Relaxed surfaces of Ni3GaSi5 (P3m1)

Miller indices refer to the conventional cell with roughly a = 3.8 Å, c = 9.5 Å. A slab's termination, or an adsorbate's site, needn't be the most stable one. Unless it was free, the lattice is the bulk crystal's, which may come from another functional.

A (0001) slab (1 Ga, 3 Ni and 5 Si atoms), relaxed in RPBE with the first 5 atoms held:
9
Lattice="3.8965 0 0 -1.9483 3.3745 0 0 0 21.9377" pbc="T T F"
Si 0 0 5.907
Ni 1.948 1.125 6.595
Si 0 2.25 7.322
Si 1.948 1.125 8.943
Ni 0 2.25 9.707
Si 0 0 10.565
Si 0 2.25 12.132
Ni 0 0 12.837
Ga 1.948 1.125 13.807

A (0001) slab (1 Ga, 3 Ni and 5 Si atoms), relaxed in RPBE with the first 5 atoms held:
9
Lattice="3.8965 0 0 -1.9483 3.3745 0 0 0 21.9377" pbc="T T F"
Ga 1.948 1.125 5.662
Ni 0 0 6.644
Si 0 2.25 7.326
Si 0 0 8.935
Ni 0 2.25 9.73
Si 1.948 1.125 10.498
Si 0 2.25 12.117
Ni 1.948 1.125 12.844
Si 0 0 13.531

A (0001) slab with H added as an adsorbate (3 Ga, 1 H, 9 Ni and 15 Si atoms), relaxed in RPBE with the first 15 atoms held:
28
Lattice="0 6.749 0 -5.8448 3.3745 0 0 0 21.9377" pbc="T T F"
Ga -1.948 1.125 5.662
Ga -3.897 4.499 5.662
Ga 0 4.499 5.662
Ni 0 0 6.644
Ni -1.948 3.375 6.644
Ni -3.897 6.749 6.644
Si -3.897 2.25 7.326
Si 0 2.25 7.326
Si -1.948 5.624 7.326
Si 0 0 8.935
Si -1.948 3.375 8.935
Si -3.897 6.749 8.935
Ni -3.897 2.25 9.73
Ni 0 2.25 9.73
Ni -1.948 5.624 9.73
Si -1.946 1.124 10.47
Si -3.898 4.498 10.47
Si 0 4.502 10.47
Si -0.001 2.238 12.137
Si -1.939 5.629 12.138
Si -3.907 9.004 12.137
Ni -3.881 4.508 12.791
Ni -0.001 4.48 12.791
Ni -1.966 7.883 12.791
Si -1.949 3.374 13.525
Si -3.897 6.749 13.525
Si -0.001 6.749 13.525
H -0.002 6.748 15.029

A (0001) slab with H added as an adsorbate (3 Ga, 1 H, 9 Ni and 15 Si atoms), relaxed in RPBE with the first 15 atoms held:
28
Lattice="0 6.749 0 -5.8448 3.3745 0 0 0 21.9377" pbc="T T F"
Si 0 0 5.907
Si -1.948 3.375 5.907
Si -3.897 6.749 5.907
Ni -1.948 1.125 6.595
Ni -3.897 4.499 6.595
Ni 0 4.499 6.595
Si -3.897 2.25 7.322
Si 0 2.25 7.322
Si -1.948 5.624 7.322
Si -1.948 1.125 8.943
Si -3.897 4.499 8.943
Si 0 4.499 8.943
Ni -3.897 2.25 9.707
Ni 0 2.25 9.707
Ni -1.948 5.624 9.707
Si -0.002 0.001 10.589
Si -1.945 3.376 10.554
Si -3.897 6.745 10.554
Si -3.902 2.253 12.114
Si -5.828 5.609 12.095
Si -1.926 5.618 12.095
Ni -1.923 3.353 12.833
Ni -3.865 6.737 12.833
Ni -5.838 3.371 12.923
Ga -3.824 4.512 13.733
Ga -5.82 7.805 13.733
Ga -2.01 1.16 13.796
H -0.463 0.267 14.422

A (0001) slab with CO added as an adsorbate (1 C, 3 Ga, 9 Ni, 1 O and 15 Si atoms), relaxed in RPBE with the first 15 atoms held:
29
Lattice="0 6.749 0 -5.8448 3.3745 0 0 0 21.9377" pbc="T T F"
Ga -1.948 1.125 5.662
Ga -3.897 4.499 5.662
Ga 0 4.499 5.662
Ni 0 0 6.644
Ni -1.948 3.375 6.644
Ni -3.897 6.749 6.644
Si -3.897 2.25 7.326
Si 0 2.25 7.326
Si -1.948 5.624 7.326
Si 0 0 8.935
Si -1.948 3.375 8.935
Si -3.897 6.749 8.935
Ni -3.897 2.25 9.73
Ni 0 2.25 9.73
Ni -1.948 5.624 9.73
Si -1.945 1.123 10.489
Si -3.9 4.498 10.488
Si 0 4.503 10.489
Si -3.862 2.229 12.118
Si 0 2.29 12.118
Si -1.984 5.604 12.118
Ni -1.937 1.118 12.834
Ni -3.908 4.493 12.833
Ni 0 4.513 12.834
Si 0 0 13.479
Si -1.949 3.374 13.572
Si -3.897 6.749 13.572
C -5.84 3.381 15.347
O -5.836 3.385 16.504

A (0001) slab with CO added as an adsorbate (1 C, 3 Ga, 9 Ni, 1 O and 15 Si atoms), relaxed in RPBE with the first 15 atoms held:
29
Lattice="0 6.749 0 -5.8448 3.3745 0 0 0 21.9377" pbc="T T F"
Si 0 0 5.907
Si -1.948 3.375 5.907
Si -3.897 6.749 5.907
Ni -1.948 1.125 6.595
Ni -3.897 4.499 6.595
Ni 0 4.499 6.595
Si -3.897 2.25 7.322
Si 0 2.25 7.322
Si -1.948 5.624 7.322
Si -1.948 1.125 8.943
Si -3.897 4.499 8.943
Si 0 4.499 8.943
Ni -3.897 2.25 9.707
Ni 0 2.25 9.707
Ni -1.948 5.624 9.707
Si -1.948 3.374 10.538
Si -3.897 6.749 10.538
Si 0 0 10.659
Si 0 2.208 12.098
Si -3.932 2.27 12.098
Si -1.913 5.645 12.098
Ni -1.948 3.374 12.792
Ni -3.897 6.749 12.793
Ni 0 0 13.112
Ga -2.12 1.224 13.826
Ga 0 4.301 13.826
Ga -3.724 4.599 13.828
C 0 0 14.917
O -0.001 6.748 16.09

A (0001) slab with CO added as an adsorbate (1 C, 3 Ga, 9 Ni, 1 O and 15 Si atoms), relaxed in RPBE with the first 15 atoms held:
29
Lattice="0 6.749 0 -5.8448 3.3745 0 0 0 21.9377" pbc="T T F"
Ga -1.948 1.125 5.662
Ga -3.897 4.499 5.662
Ga 0 4.499 5.662
Ni 0 0 6.644
Ni -1.948 3.375 6.644
Ni -3.897 6.749 6.644
Si -3.897 2.25 7.326
Si 0 2.25 7.326
Si -1.948 5.624 7.326
Si 0 0 8.935
Si -1.948 3.375 8.935
Si -3.897 6.749 8.935
Ni -3.897 2.25 9.73
Ni 0 2.25 9.73
Ni -1.948 5.624 9.73
Si -3.897 4.505 10.523
Si 0 4.496 10.466
Si -1.948 7.87 10.466
Si -3.897 2.367 12.103
Si -5.818 5.64 12.112
Si -1.975 5.64 12.112
Ni -1.943 1.154 12.795
Ni -0.005 4.529 12.795
Ni -3.897 4.529 13.014
Si -3.897 6.886 13.494
Si -1.907 3.349 13.576
Si -0.041 6.723 13.576
C -3.897 5.456 14.797
O -3.897 5.183 15.947
